Relaxed structures: Cmcm SrSn(010) on Pm-3n Nb3Ge(110)

5 cells of SrSn(010) on 3 of Nb3Ge(110), with [100] along [001]; the film is strained by +1.2% and −3.2% in the plane and +0.7% along its normal. The learned potential PET-MAD placed the film on the substrate, for up to three pairs of terminations. DFT then relaxed up to 6 Å on each side of the interface, with the rest of the substrate held and the rest of the film rigid, and the same atoms of each slab alone.

The interface (24 Ge, 72 Nb, 20 Sn and 20 Sr atoms), relaxed in r2SCAN+rVV10:
136
Lattice="5.1336 0 0 0 21.7799 0 0 0 38.4" pbc="T T F"
Ge 2.57 3.7 6.692
Ge 0.001 7.204 6.69
Ge 2.57 10.96 6.692
Ge 0.001 14.464 6.69
Ge 2.57 18.22 6.692
Ge 0.001 21.724 6.69
Nb 0.002 4.425 7.302
Nb 2.567 6.484 7.3
Nb 0.002 11.685 7.302
Nb 2.567 13.744 7.3
Nb 0.002 18.945 7.302
Nb 2.567 21.004 7.3
Nb 1.285 1.819 8.256
Nb 3.853 1.822 8.255
Nb 1.285 9.079 8.256
Nb 3.853 9.082 8.255
Nb 1.285 16.339 8.256
Nb 3.853 16.342 8.255
Nb 2.568 4.642 9.185
Nb 5.133 6.257 9.188
Nb 2.568 11.902 9.185
Nb 5.133 13.517 9.188
Nb 2.568 19.162 9.185
Nb 5.133 20.777 9.188
Ge 2.566 0.022 10.088
Ge 5.133 3.614 10.089
Ge 2.566 7.282 10.088
Ge 5.133 10.874 10.089
Ge 2.566 14.542 10.088
Ge 5.133 18.134 10.089
Nb 0.001 0.92 10.96
Nb 2.566 2.716 10.96
Nb 0.001 8.18 10.96
Nb 2.566 9.976 10.96
Nb 0.001 15.44 10.96
Nb 2.566 17.236 10.96
Nb 1.283 5.445 11.889
Nb 3.85 5.445 11.889
Nb 1.283 12.705 11.889
Nb 3.85 12.705 11.889
Nb 1.283 19.965 11.889
Nb 3.85 19.965 11.889
Nb 2.567 0.908 12.797
Nb 0 2.723 12.797
Nb 2.567 8.168 12.797
Nb 0 9.982 12.797
Nb 2.567 15.428 12.797
Nb 0 17.242 12.797
Ge 0 0 13.704
Ge 2.567 3.63 13.704
Ge 0 7.26 13.704
Ge 2.567 10.89 13.704
Ge 0 14.52 13.704
Ge 2.567 18.15 13.704
Nb 0 4.537 14.612
Nb 2.567 6.353 14.612
Nb 0 11.797 14.612
Nb 2.567 13.613 14.612
Nb 0 19.057 14.612
Nb 2.567 20.872 14.612
Nb 1.284 1.824 15.527
Nb 3.849 1.824 15.527
Nb 1.277 9.092 15.533
Nb 3.857 9.092 15.532
Nb 1.283 16.328 15.503
Nb 3.85 16.328 15.503
Nb 2.567 4.511 16.44
Nb 2.566 19.035 16.403
Nb 0.001 6.347 16.463
Nb 2.567 11.8 16.459
Nb 0 13.6 16.452
Nb 0 20.875 16.453
Ge 2.566 0.014 17.242
Ge 0 18.099 17.249
Ge 0.001 3.599 17.287
Ge 2.567 7.303 17.255
Ge 0.001 10.883 17.3
Ge 2.565 14.558 17.276
Nb 0 0.983 18.311
Nb 0.001 8.266 18.31
Nb 2.568 2.673 18.444
Nb 5.132 15.456 18.357
Nb 2.567 17.193 18.394
Nb 2.568 9.977 18.458
Nb 1.277 5.453 18.984
Nb 3.858 5.453 18.984
Nb 1.28 12.742 19.009
Nb 3.853 12.741 19.002
Nb 1.28 19.925 18.954
Nb 3.854 19.926 18.951
Nb 2.564 0.596 19.906
Nb 2.569 7.84 19.93
Nb 0 17.324 19.931
Nb 2.56 15.375 19.988
Nb 0.002 2.843 20.1
Nb 0.005 10.252 20.085
Sn 5.131 21.59 21.046
Sn 0.003 7.287 21.137
Sr 2.576 18.601 22.082
Sr 2.57 4.994 22.223
Sr 2.583 13.227 22.346
Sn 0.015 16.027 22.554
Sr 2.577 9.159 22.813
Sr 2.569 0.865 23.001
Sn 0.013 11.221 23.046
Sn 0.003 2.981 23.164
Sn 0.014 13.811 24.641
Sn 0.013 18.291 24.732
Sn 0.009 5.375 24.924
Sn 0.006 0.855 25.245
Sn 0.011 9.335 25.287
Sr 2.581 16.076 25.388
Sr 2.579 11.603 25.743
Sr 2.574 3.152 25.817
Sr 2.578 20.294 25.884
Sr 2.577 7.257 25.982
Sr 0.009 0.787 28.536
Sr 0.009 5.143 28.536
Sr 0.009 9.499 28.536
Sr 0.009 13.855 28.536
Sr 0.009 18.211 28.536
Sn 2.575 2.969 29.257
Sn 2.575 7.325 29.257
Sn 2.575 11.681 29.257
Sn 2.575 16.037 29.257
Sn 2.575 20.393 29.257
Sn 2.582 0.788 31.237
Sn 2.582 5.144 31.237
Sn 2.582 9.501 31.237
Sn 2.582 13.857 31.237
Sn 2.582 18.212 31.237
Sr 0.017 2.965 31.75
Sr 0.017 7.321 31.75
Sr 0.017 11.677 31.75
Sr 0.017 16.032 31.75
Sr 0.017 20.389 31.75

The strained slab of Cmcm SrSn(010) alone (20 Sn and 20 Sr atoms), relaxed in r2SCAN+rVV10:
40
Lattice="5.1336 0 0 0 21.7799 0 0 0 22.4" pbc="T T F"
Sr 2.585 0.756 6.614
Sr 2.585 5.112 6.614
Sr 2.585 9.468 6.614
Sr 2.585 13.824 6.614
Sr 2.585 18.18 6.614
Sn 0.018 2.934 7.151
Sn 0.018 7.29 7.151
Sn 0.018 11.646 7.151
Sn 0.018 16.002 7.151
Sn 0.018 20.358 7.151
Sn 0.015 0.756 9.117
Sn 0.015 5.112 9.117
Sn 0.015 9.467 9.117
Sn 0.015 13.823 9.117
Sn 0.015 18.18 9.117
Sr 2.582 2.933 9.838
Sr 2.582 7.289 9.838
Sr 2.582 11.645 9.838
Sr 2.582 16.001 9.838
Sr 2.582 20.357 9.838
Sr 0.014 0.751 12.553
Sr 0.014 5.107 12.553
Sr 0.014 9.463 12.553
Sr 0.014 13.819 12.553
Sr 0.014 18.175 12.553
Sn 2.58 2.932 13.274
Sn 2.58 7.288 13.274
Sn 2.58 11.644 13.274
Sn 2.58 16 13.274
Sn 2.58 20.356 13.274
Sn 2.586 0.752 15.254
Sn 2.586 5.108 15.254
Sn 2.586 9.464 15.254
Sn 2.586 13.82 15.254
Sn 2.586 18.176 15.254
Sr 0.021 2.928 15.767
Sr 0.021 7.284 15.767
Sr 0.021 11.64 15.767
Sr 0.021 15.996 15.767
Sr 0.021 20.352 15.767

The interface (24 Ge, 72 Nb, 20 Sn and 20 Sr atoms), relaxed in r2SCAN+rVV10:
136
Lattice="5.1336 0 0 0 21.7799 0 0 0 38.4" pbc="T T F"
Ge 0 7.198 6.709
Ge 0 14.458 6.709
Ge 0 21.718 6.709
Nb 2.566 6.614 7.37
Nb 2.566 13.874 7.37
Nb 2.566 21.134 7.37
Nb 0 4.489 7.455
Nb 0 11.749 7.455
Nb 0 19.009 7.455
Nb 1.274 1.796 8.322
Nb 3.862 1.802 8.319
Nb 1.274 9.056 8.322
Nb 3.862 9.062 8.319
Nb 1.274 16.316 8.322
Nb 3.862 16.322 8.319
Nb 2.569 4.619 9.027
Nb 2.569 11.879 9.027
Nb 2.569 19.139 9.027
Nb 5.133 6.266 9.212
Nb 5.133 13.526 9.212
Nb 5.133 20.786 9.212
Ge 0 3.626 10.13
Ge 2.565 7.256 10.126
Ge 0 10.886 10.13
Ge 2.565 14.516 10.126
Ge 0 18.146 10.13
Ge 2.565 21.776 10.126
Nb 2.567 2.751 10.929
Nb 2.567 10.011 10.929
Nb 2.567 17.271 10.929
Nb 0 0.935 10.953
Nb 0 8.195 10.953
Nb 0 15.455 10.953
Nb 1.286 5.442 11.899
Nb 3.85 5.444 11.898
Nb 1.286 12.702 11.899
Nb 3.85 12.704 11.898
Nb 1.286 19.962 11.899
Nb 3.85 19.964 11.898
Nb 2.567 0.908 12.785
Nb 0 2.723 12.785
Nb 2.567 8.168 12.785
Nb 0 9.982 12.785
Nb 2.567 15.428 12.785
Nb 0 17.242 12.785
Ge 0 0 13.693
Ge 2.567 3.63 13.693
Ge 0 7.26 13.693
Ge 2.567 10.89 13.693
Ge 0 14.52 13.693
Ge 2.567 18.15 13.693
Nb 0 4.537 14.6
Nb 2.567 6.353 14.6
Nb 0 11.797 14.6
Nb 2.567 13.613 14.6
Nb 0 19.057 14.6
Nb 2.567 20.872 14.6
Nb 1.274 1.807 15.514
Nb 3.849 1.815 15.494
Nb 1.257 9.079 15.504
Nb 3.833 9.08 15.504
Nb 1.293 16.333 15.531
Nb 3.867 16.342 15.517
Nb 2.535 4.556 16.426
Nb 5.104 6.374 16.431
Nb 2.518 11.836 16.43
Nb 5.12 13.631 16.447
Nb 0.021 20.906 16.447
Nb 2.593 19.079 16.459
Ge 5.109 3.623 17.23
Ge 2.573 0.026 17.268
Ge 2.532 7.267 17.253
Ge 5.082 10.873 17.282
Ge 2.552 14.549 17.283
Ge 0.054 18.127 17.278
Nb 2.547 2.646 18.191
Nb 2.516 9.899 18.21
Nb 2.637 17.172 18.253
Nb 5.099 0.98 18.39
Nb 5.074 8.222 18.405
Nb 0.016 15.511 18.438
Nb 1.258 5.443 19.04
Nb 3.799 5.454 18.997
Nb 1.216 12.717 19.043
Nb 3.787 12.717 19.034
Nb 3.947 20.023 18.965
Nb 1.399 19.972 19.115
Nb 5.088 2.982 19.878
Nb 2.383 8.091 19.99
Nb 5.022 10.162 20.009
Nb 2.363 15.257 20.042
Nb 0.33 17.645 20.041
Nb 2.337 0.869 20.115
Ge 2.441 10.962 20.628
Ge 2.508 3.618 20.714
Ge 2.946 18.146 20.744
Sr 4.797 6.947 22.126
Sr 4.685 20.521 22.266
Sr 4.773 11.975 22.529
Sr 4.619 15.963 22.581
Sn 2.187 9.236 22.843
Sr 4.77 2.985 22.887
Sn 2.136 14.008 23.085
Sn 2.158 0.786 23.176
Sn 1.849 18.18 23.263
Sn 2.2 5.132 23.454
Sn 2.179 11.592 24.85
Sn 2.161 20.393 25.113
Sn 2.149 16.026 25.218
Sn 2.185 2.864 25.27
Sn 2.15 7.393 25.284
Sr 4.729 9.488 25.699
Sr 4.721 13.81 25.782
Sr 4.661 18.219 25.822
Sr 4.734 0.701 25.859
Sr 4.736 5.203 25.873
Sr 2.147 2.938 28.566
Sr 2.147 7.294 28.566
Sr 2.147 11.65 28.566
Sr 2.147 16.006 28.566
Sr 2.147 20.361 28.566
Sn 4.713 0.763 29.287
Sn 4.713 5.119 29.287
Sn 4.713 9.475 29.287
Sn 4.713 13.831 29.287
Sn 4.713 18.187 29.287
Sn 4.72 2.939 31.267
Sn 4.72 7.295 31.267
Sn 4.72 11.651 31.267
Sn 4.72 16.007 31.267
Sn 4.72 20.363 31.267
Sr 2.155 0.759 31.78
Sr 2.155 5.115 31.78
Sr 2.155 9.471 31.78
Sr 2.155 13.827 31.78
Sr 2.155 18.183 31.78

The interface (24 Ge, 72 Nb, 20 Sn and 20 Sr atoms), relaxed in r2SCAN+rVV10:
136
Lattice="5.1336 0 0 0 21.7799 0 0 0 38.4" pbc="T T F"
Nb 5.132 4.376 6.861
Nb 2.567 6.532 6.862
Nb 5.132 11.636 6.861
Nb 2.567 13.792 6.862
Nb 5.132 18.895 6.861
Nb 2.567 21.052 6.862
Nb 1.283 1.812 7.777
Nb 3.845 1.824 7.774
Nb 1.283 9.072 7.777
Nb 3.845 9.084 7.774
Nb 1.283 16.332 7.777
Nb 3.845 16.344 7.774
Nb 2.567 4.616 8.42
Nb 0.001 6.28 8.418
Nb 2.567 11.876 8.42
Nb 0.001 13.54 8.418
Nb 2.567 19.136 8.42
Nb 0.001 20.8 8.418
Ge 5.133 3.642 9.535
Ge 2.567 7.249 9.537
Ge 5.133 10.902 9.535
Ge 2.567 14.509 9.537
Ge 5.133 18.162 9.535
Ge 2.567 21.769 9.537
Nb 0 0.893 10.303
Nb 2.566 2.739 10.301
Nb 0 8.153 10.303
Nb 2.566 9.999 10.301
Nb 0 15.413 10.303
Nb 2.566 17.259 10.301
Nb 1.285 5.443 11.264
Nb 3.85 5.445 11.263
Nb 1.285 12.703 11.264
Nb 3.85 12.705 11.263
Nb 1.285 19.963 11.264
Nb 3.85 19.965 11.263
Nb 2.567 0.908 12.156
Nb 0 2.723 12.156
Nb 2.567 8.168 12.156
Nb 0 9.982 12.156
Nb 2.567 15.428 12.156
Nb 0 17.242 12.156
Ge 0 0 13.063
Ge 2.567 3.63 13.063
Ge 0 7.26 13.063
Ge 2.567 10.89 13.063
Ge 0 14.52 13.063
Ge 2.567 18.15 13.063
Nb 0 4.537 13.971
Nb 2.567 6.353 13.971
Nb 0 11.797 13.971
Nb 2.567 13.613 13.971
Nb 0 19.057 13.971
Nb 2.567 20.872 13.971
Nb 1.283 1.815 14.878
Nb 3.85 1.815 14.878
Nb 1.283 9.075 14.878
Nb 3.85 9.075 14.878
Nb 1.283 16.335 14.878
Nb 3.85 16.335 14.878
Nb 2.57 4.552 15.803
Nb 0.005 6.329 15.809
Nb 2.566 11.824 15.834
Nb 0.001 13.585 15.835
Nb 2.562 19.08 15.809
Nb 5.13 20.858 15.803
Ge 0.01 3.644 16.664
Ge 2.578 7.244 16.669
Ge 5.12 10.9 16.709
Ge 2.58 14.509 16.709
Ge 5.122 18.166 16.67
Ge 2.557 21.766 16.663
Nb 5.13 1.019 17.54
Nb 2.57 2.611 17.538
Nb 0.008 8.262 17.567
Nb 2.541 9.881 17.575
Nb 0.026 15.53 17.576
Nb 2.559 17.149 17.566
Nb 1.312 5.413 18.496
Nb 3.869 5.437 18.498
Nb 1.284 12.705 18.527
Nb 1.254 19.997 18.496
Nb 3.832 19.974 18.498
Nb 3.85 12.705 18.637
Nb 2.603 7.968 19.42
Nb 5.097 17.444 19.424
Nb 2.499 0.811 19.501
Nb 0.067 2.82 19.506
Nb 5.065 10.113 19.546
Nb 2.635 15.297 19.541
Ge 5.035 0.125 19.986
Ge 2.664 3.505 19.982
Ge 0.036 7.321 20.047
Ge 2.53 18.091 20.045
Ge 2.486 10.695 20.091
Ge 0.081 14.715 20.093
Sr 1.293 12.707 22.236
Sr 1.045 4.535 22.27
Sr 1.544 20.871 22.262
Sn 3.858 1.817 22.488
Sr 1.265 8.553 22.627
Sr 1.322 16.856 22.629
Sn 3.862 10.597 23.192
Sn 3.858 14.814 23.196
Sn 3.691 6.372 23.28
Sn 4.032 19.037 23.276
Sn 3.774 3.929 24.884
Sn 3.95 21.482 24.876
Sn 3.861 12.705 25.147
Sn 3.845 8.464 25.199
Sn 3.878 16.95 25.201
Sr 1.295 1.815 25.457
Sr 1.21 6.151 25.735
Sr 1.38 19.261 25.734
Sr 1.298 10.597 25.782
Sr 1.292 14.814 25.783
Sr 3.86 3.993 28.48
Sr 3.86 8.349 28.48
Sr 3.86 12.705 28.48
Sr 3.86 17.061 28.48
Sr 3.86 21.417 28.48
Sn 1.292 1.818 29.201
Sn 1.292 6.174 29.201
Sn 1.292 10.53 29.201
Sn 1.292 14.886 29.201
Sn 1.292 19.242 29.201
Sn 1.298 3.994 31.181
Sn 1.298 8.35 31.181
Sn 1.298 12.706 31.181
Sn 1.298 17.062 31.181
Sn 1.298 21.418 31.181
Sr 3.867 1.814 31.694
Sr 3.867 6.17 31.694
Sr 3.867 10.526 31.694
Sr 3.867 14.882 31.694
Sr 3.867 19.238 31.694
